Relaxed structures from a DFT study of the reaction H* + H* → H2(g) (recombinative desorption) at neighbouring atoms of two dimers in one row (Si-H and Si-H) on H-covered Si(001)-2×1, strained by −3.0% in its plane

They can include metastable forms and reference structures, such as a clean host or a free molecule. Learned potentials proposed many of the starting structures, and made any amorphous part.

A slab (H48Si112), relaxed in r2SCAN+rVV10 with the first 64 atoms held:
160
Lattice="14.9135 0 0 0 14.9135 0 0 0 25" pbc="T T F"
H 1.864 0.753 6
H 5.593 0.753 6
H 9.321 0.753 6
H 13.049 0.753 6
H 1.864 2.975 6
H 5.593 2.975 6
H 9.321 2.975 6
H 13.049 2.975 6
H 1.864 4.482 6
H 5.593 4.482 6
H 9.321 4.482 6
H 13.049 4.482 6
H 1.864 6.704 6
H 5.593 6.704 6
H 9.321 6.704 6
H 13.049 6.704 6
H 1.864 8.21 6
H 5.593 8.21 6
H 9.321 8.21 6
H 13.049 8.21 6
H 1.864 10.432 6
H 5.593 10.432 6
H 9.321 10.432 6
H 13.049 10.432 6
H 1.864 11.938 6
H 5.593 11.938 6
H 9.321 11.938 6
H 13.049 11.938 6
H 1.864 14.16 6
H 5.593 14.16 6
H 9.321 14.16 6
H 13.049 14.16 6
Si 1.864 1.864 6.993
Si 5.593 1.864 6.993
Si 9.321 1.864 6.993
Si 13.049 1.864 6.993
Si 1.864 5.593 6.993
Si 5.593 5.593 6.993
Si 9.321 5.593 6.993
Si 13.049 5.593 6.993
Si 1.864 9.321 6.993
Si 5.593 9.321 6.993
Si 9.321 9.321 6.993
Si 13.049 9.321 6.993
Si 1.864 13.049 6.993
Si 5.593 13.049 6.993
Si 9.321 13.049 6.993
Si 13.049 13.049 6.993
Si 0 1.864 8.38
Si 3.728 1.864 8.38
Si 7.457 1.864 8.38
Si 11.185 1.864 8.38
Si 0 5.593 8.38
Si 3.728 5.593 8.38
Si 7.457 5.593 8.38
Si 11.185 5.593 8.38
Si 0 9.321 8.38
Si 3.728 9.321 8.38
Si 7.457 9.321 8.38
Si 11.185 9.321 8.38
Si 0 13.049 8.38
Si 3.728 13.049 8.38
Si 7.457 13.049 8.38
Si 11.185 13.049 8.38
Si 3.76 0 9.768
Si 7.425 0 9.768
Si 11.217 0 9.767
Si 14.882 0 9.768
Si 3.76 3.728 9.767
Si 7.425 3.728 9.768
Si 11.217 3.728 9.768
Si 14.882 3.729 9.768
Si 3.76 7.457 9.767
Si 7.425 7.457 9.768
Si 11.217 7.457 9.767
Si 14.882 7.457 9.768
Si 3.76 11.185 9.768
Si 7.425 11.185 9.768
Si 11.217 11.185 9.768
Si 14.882 11.185 9.768
Si 1.864 0 11.082
Si 9.321 0 11.082
Si 1.864 3.729 11.082
Si 9.321 3.728 11.082
Si 1.864 7.457 11.082
Si 9.321 7.457 11.082
Si 1.864 11.185 11.082
Si 9.321 11.185 11.082
Si 5.593 0 11.229
Si 13.049 0 11.229
Si 5.593 3.728 11.229
Si 13.049 3.728 11.229
Si 5.593 7.457 11.229
Si 13.049 7.457 11.229
Si 5.593 11.185 11.229
Si 13.049 11.185 11.229
Si 1.864 1.864 12.435
Si 9.321 1.864 12.436
Si 1.864 5.593 12.435
Si 9.321 5.593 12.435
Si 1.864 9.321 12.435
Si 9.321 9.321 12.435
Si 1.864 13.049 12.436
Si 9.321 13.049 12.436
Si 5.592 1.864 12.653
Si 13.049 1.864 12.652
Si 5.593 5.592 12.653
Si 13.049 5.593 12.652
Si 5.592 9.321 12.652
Si 13.049 9.321 12.652
Si 5.592 13.049 12.653
Si 13.049 13.049 12.652
Si 0.089 1.864 13.939
Si 3.639 1.864 13.939
Si 7.546 1.864 13.94
Si 11.096 1.864 13.939
Si 0.089 5.593 13.939
Si 3.639 5.592 13.939
Si 7.546 5.593 13.939
Si 11.096 5.593 13.939
Si 0.089 9.321 13.939
Si 3.639 9.321 13.939
Si 7.546 9.321 13.939
Si 11.095 9.321 13.939
Si 0.089 13.049 13.939
Si 3.639 13.049 13.939
Si 7.546 13.049 13.939
Si 11.096 13.049 13.939
Si 0.666 0 15.204
Si 3.062 0 15.204
Si 8.123 0 15.204
Si 10.519 0 15.204
Si 0.666 3.728 15.203
Si 3.061 3.728 15.204
Si 8.124 3.728 15.204
Si 10.519 3.728 15.204
Si 0.666 7.457 15.203
Si 3.062 7.457 15.203
Si 8.123 7.457 15.204
Si 10.518 7.457 15.204
Si 0.667 11.185 15.204
Si 3.062 11.185 15.204
Si 8.123 11.185 15.203
Si 10.519 11.185 15.204
H 0.087 0 16.579
H 3.641 0.001 16.579
H 7.545 -0.001 16.579
H 11.097 0.001 16.579
H 0.086 3.728 16.578
H 3.64 3.729 16.579
H 7.545 3.728 16.579
H 11.098 3.729 16.579
H 0.087 7.456 16.579
H 3.64 7.457 16.579
H 7.544 7.457 16.579
H 11.097 7.458 16.579
H 0.088 11.184 16.579
H 3.641 11.185 16.579
H 7.544 11.184 16.579
H 11.098 11.185 16.579

A slab (H46Si112), relaxed in r2SCAN+rVV10 with the first 64 atoms held:
158
Lattice="14.9135 0 0 0 14.9135 0 0 0 25" pbc="T T F"
H 1.864 0.753 6
H 5.593 0.753 6
H 9.321 0.753 6
H 13.049 0.753 6
H 1.864 2.975 6
H 5.593 2.975 6
H 9.321 2.975 6
H 13.049 2.975 6
H 1.864 4.482 6
H 5.593 4.482 6
H 9.321 4.482 6
H 13.049 4.482 6
H 1.864 6.704 6
H 5.593 6.704 6
H 9.321 6.704 6
H 13.049 6.704 6
H 1.864 8.21 6
H 5.593 8.21 6
H 9.321 8.21 6
H 13.049 8.21 6
H 1.864 10.432 6
H 5.593 10.432 6
H 9.321 10.432 6
H 13.049 10.432 6
H 1.864 11.938 6
H 5.593 11.938 6
H 9.321 11.938 6
H 13.049 11.938 6
H 1.864 14.16 6
H 5.593 14.16 6
H 9.321 14.16 6
H 13.049 14.16 6
Si 1.864 1.864 6.993
Si 5.593 1.864 6.993
Si 9.321 1.864 6.993
Si 13.049 1.864 6.993
Si 1.864 5.593 6.993
Si 5.593 5.593 6.993
Si 9.321 5.593 6.993
Si 13.049 5.593 6.993
Si 1.864 9.321 6.993
Si 5.593 9.321 6.993
Si 9.321 9.321 6.993
Si 13.049 9.321 6.993
Si 1.864 13.049 6.993
Si 5.593 13.049 6.993
Si 9.321 13.049 6.993
Si 13.049 13.049 6.993
Si 0 1.864 8.38
Si 3.728 1.864 8.38
Si 7.457 1.864 8.38
Si 11.185 1.864 8.38
Si 0 5.593 8.38
Si 3.728 5.593 8.38
Si 7.457 5.593 8.38
Si 11.185 5.593 8.38
Si 0 9.321 8.38
Si 3.728 9.321 8.38
Si 7.457 9.321 8.38
Si 11.185 9.321 8.38
Si 0 13.049 8.38
Si 3.728 13.049 8.38
Si 7.457 13.049 8.38
Si 11.185 13.049 8.38
Si 3.76 0 9.767
Si 7.426 0 9.767
Si 11.221 0 9.765
Si 14.884 0.001 9.766
Si 3.76 3.728 9.767
Si 7.426 3.729 9.767
Si 11.22 3.728 9.765
Si 14.884 3.728 9.766
Si 3.759 7.457 9.767
Si 7.426 7.458 9.769
Si 11.212 7.458 9.771
Si 14.881 7.457 9.767
Si 3.759 11.185 9.768
Si 7.425 11.185 9.769
Si 11.212 11.184 9.772
Si 14.881 11.186 9.767
Si 1.865 0 11.082
Si 9.325 0.003 11.076
Si 1.865 3.728 11.082
Si 9.324 3.726 11.076
Si 1.863 7.456 11.082
Si 9.316 7.461 11.093
Si 1.863 11.186 11.082
Si 9.315 11.182 11.093
Si 5.593 0.001 11.227
Si 13.052 0.001 11.226
Si 5.592 3.727 11.227
Si 13.052 3.726 11.226
Si 5.592 7.456 11.229
Si 13.049 7.456 11.228
Si 5.592 11.185 11.229
Si 13.049 11.187 11.228
Si 1.865 1.864 12.435
Si 9.324 1.864 12.432
Si 1.864 5.592 12.435
Si 9.326 5.589 12.432
Si 1.861 9.321 12.434
Si 1.865 13.05 12.435
Si 9.325 13.054 12.433
Si 9.32 9.321 12.463
Si 5.588 5.591 12.65
Si 13.053 5.589 12.648
Si 13.052 9.321 12.65
Si 5.589 13.051 12.649
Si 13.052 13.052 12.65
Si 5.593 1.864 12.652
Si 13.051 1.864 12.651
Si 5.583 9.321 12.652
Si 0.091 1.864 13.939
Si 3.64 1.864 13.939
Si 7.549 1.864 13.934
Si 11.098 1.864 13.937
Si 0.089 5.591 13.938
Si 3.638 5.593 13.941
Si 7.542 5.58 13.93
Si 11.101 5.587 13.934
Si 0.088 9.321 13.939
Si 3.632 9.321 13.94
Si 11.109 9.322 13.949
Si 3.638 13.049 13.94
Si 0.09 13.05 13.939
Si 7.542 13.06 13.931
Si 11.101 13.054 13.935
Si 7.518 9.321 13.964
Si 0.667 0 15.204
Si 3.063 0 15.204
Si 8.125 0.003 15.202
Si 10.52 0.001 15.203
Si 0.667 3.728 15.204
Si 3.063 3.728 15.204
Si 8.126 3.724 15.202
Si 10.52 3.727 15.202
Si 8.149 7.444 15.155
Si 0.661 7.456 15.203
Si 3.055 7.456 15.205
Si 10.535 7.451 15.201
Si 0.664 11.185 15.203
Si 3.059 11.185 15.205
Si 8.145 11.197 15.16
Si 10.532 11.191 15.203
H 0.088 0 16.579
H 3.642 0 16.579
H 7.544 0.003 16.576
H 11.099 0.002 16.578
H 0.089 3.729 16.579
H 3.642 3.729 16.579
H 7.544 3.723 16.576
H 11.099 3.729 16.578
H 11.103 7.441 16.58
H 0.081 7.455 16.578
H 3.635 7.458 16.579
H 0.085 11.184 16.579
H 3.639 11.184 16.58
H 11.101 11.201 16.581
